Relaxed structures: Pnma SnS(100) on Fd-3m Si(110)

6 cells of SnS(100) on 5 of Si(110), with [02-1] along [1-11]; the film is strained by +4.1% and −4.8% in the plane and +0.8% along its normal. The learned potential PET-MAD placed the film on the substrate, for up to three pairs of terminations. DFT then relaxed up to 6 Å on each side of the interface, with the rest of the substrate held and the rest of the film rigid, and the same atoms of each slab alone.

The interface (10 H, 48 S, 120 Si and 48 Sn atoms), relaxed in r2SCAN+rVV10:
226
Lattice="-7.6806 5.431 0 -3.8403 -10.862 0 0 0 60.48" pbc="T T F"
H -3.832 -8.639 7.896
H -9.589 -6.282 7.896
H -5.749 -6.282 7.896
H -7.672 -3.208 7.896
H -3.832 -3.208 7.896
H -9.589 -0.851 7.896
H -5.749 -0.851 7.896
H -1.909 -0.851 7.896
H -7.672 2.223 7.896
H -3.832 2.223 7.896
Si -3.832 -9.507 9.113
Si -9.593 -5.411 9.112
Si -5.753 -5.411 9.112
Si -1.913 -5.411 9.112
Si -7.672 -4.076 9.113
Si -3.832 -4.076 9.113
Si -5.753 0.02 9.112
Si -1.913 0.02 9.112
Si -7.672 1.355 9.113
Si -3.832 1.355 9.113
Si -7.675 -8.139 11.013
Si -3.834 -8.139 11.013
Si -9.594 -6.785 11.011
Si -5.754 -6.785 11.011
Si -7.675 -2.708 11.013
Si -3.834 -2.708 11.013
Si -9.594 -1.354 11.011
Si -5.754 -1.354 11.011
Si -1.913 -1.354 11.011
Si -7.675 2.723 11.013
Si -3.836 -9.503 12.925
Si -9.598 -5.427 12.926
Si -5.758 -5.427 12.926
Si -1.918 -5.427 12.926
Si -7.677 -4.072 12.925
Si -3.836 -4.072 12.925
Si -5.758 0.004 12.926
Si -1.918 0.004 12.926
Si -7.677 1.359 12.925
Si -3.836 1.359 12.925
Si -3.84 -8.147 14.84
Si -5.76 -6.789 14.84
Si -7.681 -2.716 14.84
Si -3.84 -2.716 14.84
Si -9.601 -1.358 14.84
Si -5.76 -1.358 14.84
Si -1.92 -1.358 14.84
Si -7.681 2.716 14.84
Si -3.84 2.716 14.84
Si -5.76 4.073 14.84
Si -3.84 -9.504 16.76
Si -9.601 -5.431 16.76
Si -5.76 -5.431 16.76
Si -1.92 -5.431 16.76
Si -7.681 -4.073 16.76
Si -3.84 -4.073 16.76
Si -5.76 0 16.76
Si -1.92 0 16.76
Si -7.681 1.358 16.76
Si -3.84 1.358 16.76
Si -3.84 -8.147 18.68
Si -5.76 -6.789 18.68
Si -7.681 -2.716 18.68
Si -3.84 -2.716 18.68
Si -9.601 -1.358 18.68
Si -5.76 -1.358 18.68
Si -1.92 -1.358 18.68
Si -7.681 2.716 18.68
Si -3.84 2.715 18.68
Si -5.76 4.073 18.68
Si -3.84 -9.504 20.6
Si -9.601 -5.431 20.6
Si -5.76 -5.431 20.6
Si -1.92 -5.431 20.6
Si -7.681 -4.073 20.6
Si -3.84 -4.073 20.6
Si -5.76 0 20.6
Si -1.92 0 20.6
Si -7.681 1.358 20.6
Si -3.84 1.358 20.6
Si -3.84 -8.147 22.52
Si -5.76 -6.789 22.52
Si -7.681 -2.716 22.52
Si -3.84 -2.716 22.52
Si -9.601 -1.358 22.52
Si -5.76 -1.358 22.52
Si -1.92 -1.358 22.52
Si -7.681 2.716 22.52
Si -3.84 2.715 22.52
Si -5.76 4.073 22.52
Si -3.84 -9.504 24.44
Si -9.601 -5.431 24.44
Si -5.76 -5.431 24.44
Si -1.92 -5.431 24.44
Si -7.681 -4.073 24.44
Si -3.84 -4.073 24.44
Si -5.76 0 24.44
Si -1.92 0 24.44
Si -7.681 1.358 24.44
Si -3.84 1.358 24.44
Si -7.699 -8.081 26.288
Si -5.724 -6.81 26.342
Si -7.692 -2.734 26.35
Si -1.919 -1.377 26.317
Si -3.798 -8.161 26.393
Si -9.635 -6.758 26.413
Si -3.847 -2.726 26.379
Si -5.783 -1.352 26.394
Si -9.582 -1.348 26.401
Si -7.689 2.712 26.362
Si -1.922 0.078 28.131
Si -3.856 1.38 28.115
Si -7.663 -4.145 28.216
Si -5.743 -5.485 28.263
Si -3.818 -4.12 28.293
Si -5.789 0.066 28.303
Si -7.737 1.398 28.313
Si -3.829 -9.476 28.38
Si -9.605 -5.467 28.438
Si -9.575 -0.047 28.398
Si -7.546 -2.901 30.149
Si -3.81 -2.582 30.057
Si -2.004 -1.077 30.105
Si -3.768 2.573 30.082
Si -5.806 -1.359 30.166
Si -7.893 2.832 30.211
Si -3.88 -8.027 30.294
Si -5.868 -6.697 30.28
Si -9.461 -1.514 30.313
Si -5.747 3.8 30.293
Sn -3.261 0.644 31.773
Sn -6.336 -4.547 31.982
S -3.686 -3.496 32.021
S -9.197 -0.852 32.369
Sn -8.783 1.58 32.409
Sn -5.333 -1.017 32.795
Sn -3.768 -8.945 32.869
Sn -9.582 -6.686 32.967
S -8.818 -4.239 33.09
S -6.241 -8.242 33.164
S -0.49 -0.563 33.193
S -6.348 1.375 33.264
S -1.638 -3.391 34.963
S -5.53 -4.972 35.124
S -3.475 -8.579 35.35
S -9.073 -6.964 35.357
Sn -5.145 -2.368 35.562
S -7.559 -1.45 35.563
S -3.46 0.249 35.588
Sn -6.673 -8.132 35.74
Sn -8.673 -4.166 35.699
Sn -1.149 -0.787 35.792
Sn -6.952 1.062 35.821
Sn -3.282 -5.813 35.867
Sn -4.935 -9.313 38.404
Sn -6.855 -5.692 38.404
Sn -3.014 -3.882 38.404
Sn -8.775 -2.071 38.404
Sn -4.935 -0.261 38.404
Sn -6.855 3.36 38.404
S -4.389 -6.734 38.748
S -10.15 -4.924 38.748
S -6.31 -3.113 38.748
S -2.469 -1.303 38.748
S -8.23 0.507 38.748
S -4.389 2.318 38.748
S -5.349 -9.455 40.987
S -7.269 -5.834 40.987
S -3.428 -4.024 40.987
S -9.189 -2.213 40.987
S -5.349 -0.403 40.987
S -7.269 3.217 40.987
Sn -3.976 -6.602 41.333
Sn -9.736 -4.791 41.333
Sn -5.896 -2.981 41.333
Sn -2.056 -1.171 41.333
Sn -7.816 0.64 41.333
Sn -3.976 2.45 41.333
Sn -3.91 -8.785 44.028
Sn -5.83 -5.164 44.028
Sn -1.99 -3.354 44.028
Sn -7.75 -1.544 44.028
Sn -3.91 0.267 44.028
Sn -5.83 3.887 44.028
S -6.374 -7.743 44.38
S -2.534 -5.933 44.38
S -8.294 -4.123 44.38
S -4.454 -2.312 44.38
S -0.613 -0.502 44.38
S -6.374 1.308 44.38
S -3.492 -8.657 46.611
S -9.253 -6.847 46.611
S -5.413 -5.037 46.611
S -1.572 -3.226 46.611
S -7.333 -1.416 46.611
S -3.493 0.394 46.611
Sn -6.789 -7.889 46.963
Sn -2.948 -6.078 46.963
Sn -8.709 -4.268 46.963
Sn -4.869 -2.458 46.963
Sn -1.028 -0.647 46.963
Sn -6.789 1.163 46.963
Sn -5.056 -9.314 49.705
Sn -6.976 -5.693 49.705
Sn -3.136 -3.883 49.705
Sn -8.897 -2.073 49.705
Sn -5.056 -0.262 49.705
Sn -6.976 3.358 49.705
S -4.493 -6.709 50.04
S -10.253 -4.898 50.04
S -6.413 -3.088 50.04
S -2.573 -1.278 50.04
S -8.333 0.533 50.04
S -4.493 2.343 50.04
S -5.458 -9.428 52.251
S -7.378 -5.807 52.251
S -3.538 -3.997 52.251
S -9.298 -2.186 52.251
S -5.458 -0.376 52.251
S -7.378 3.245 52.251
Sn -4.105 -6.624 52.601
Sn -9.865 -4.814 52.601
Sn -6.025 -3.004 52.601
Sn -2.184 -1.193 52.601
Sn -7.945 0.617 52.601
Sn -4.105 2.427 52.601

The strained slab of Pnma SnS(100) alone (48 S and 48 Sn atoms), relaxed in r2SCAN+rVV10:
96
Lattice="-7.6806 5.431 0 -3.8403 -10.862 0 0 0 33.6" pbc="T T F"
Sn -3.809 -8.679 6.874
Sn -5.739 -5.118 6.881
Sn -1.888 -3.248 6.874
Sn -7.724 -1.656 6.891
Sn -3.819 0.313 6.882
Sn -5.804 3.775 6.891
S -2.579 -6.327 7.236
S -0.66 -0.895 7.236
S -6.267 -7.707 7.254
S -8.222 -4.241 7.256
S -4.346 -2.277 7.254
S -6.303 1.191 7.256
S -3.54 -9.022 9.421
S -9.197 -6.953 9.445
S -5.325 -5.007 9.437
S -1.621 -3.591 9.421
S -7.277 -1.522 9.445
S -3.406 0.424 9.437
Sn -6.709 -7.866 9.812
Sn -2.87 -5.995 9.79
Sn -8.7 -4.373 9.816
Sn -4.788 -2.435 9.811
Sn -0.951 -0.563 9.79
Sn -6.781 1.058 9.816
Sn -5.022 -9.383 12.553
Sn -6.942 -5.762 12.553
Sn -3.102 -3.952 12.553
Sn -8.862 -2.141 12.553
Sn -5.022 -0.331 12.553
Sn -6.942 3.29 12.553
S -4.477 -6.804 12.896
S -10.237 -4.993 12.896
S -6.397 -3.183 12.896
S -2.557 -1.373 12.896
S -8.317 0.438 12.896
S -4.477 2.248 12.896
S -5.436 -9.525 15.135
S -7.356 -5.904 15.135
S -3.516 -4.094 15.135
S -9.276 -2.283 15.135
S -5.436 -0.473 15.135
S -7.356 3.148 15.135
Sn -4.063 -6.671 15.481
Sn -9.824 -4.861 15.481
Sn -5.984 -3.051 15.481
Sn -2.143 -1.24 15.481
Sn -7.904 0.57 15.481
Sn -4.063 2.38 15.481
Sn -3.997 -8.855 18.176
Sn -5.917 -5.234 18.176
Sn -2.077 -3.424 18.176
Sn -7.838 -1.613 18.176
Sn -3.997 0.197 18.176
Sn -5.917 3.818 18.176
S -6.461 -7.813 18.529
S -2.621 -6.003 18.529
S -8.381 -4.192 18.529
S -4.541 -2.382 18.529
S -0.701 -0.572 18.529
S -6.461 1.239 18.529
S -3.58 -8.727 20.759
S -9.34 -6.917 20.759
S -5.5 -5.106 20.759
S -1.66 -3.296 20.759
S -7.42 -1.486 20.759
S -3.58 0.325 20.759
Sn -6.876 -7.958 21.111
Sn -3.036 -6.148 21.111
Sn -8.796 -4.338 21.111
Sn -4.956 -2.527 21.111
Sn -1.116 -0.717 21.111
Sn -6.876 1.093 21.111
Sn -5.144 -9.384 23.853
Sn -7.064 -5.763 23.853
Sn -3.224 -3.953 23.853
Sn -8.984 -2.142 23.853
Sn -5.144 -0.332 23.853
Sn -7.064 3.289 23.853
S -4.58 -6.779 24.189
S -10.341 -4.968 24.189
S -6.5 -3.158 24.189
S -2.66 -1.348 24.189
S -8.421 0.463 24.189
S -4.58 2.273 24.189
S -5.545 -9.497 26.399
S -7.465 -5.877 26.399
S -3.625 -4.066 26.399
S -9.386 -2.256 26.399
S -5.545 -0.446 26.399
S -7.465 3.175 26.399
Sn -4.192 -6.694 26.749
Sn -9.952 -4.884 26.749
Sn -6.112 -3.074 26.749
Sn -2.272 -1.263 26.749
Sn -8.032 0.547 26.749
Sn -4.192 2.357 26.749
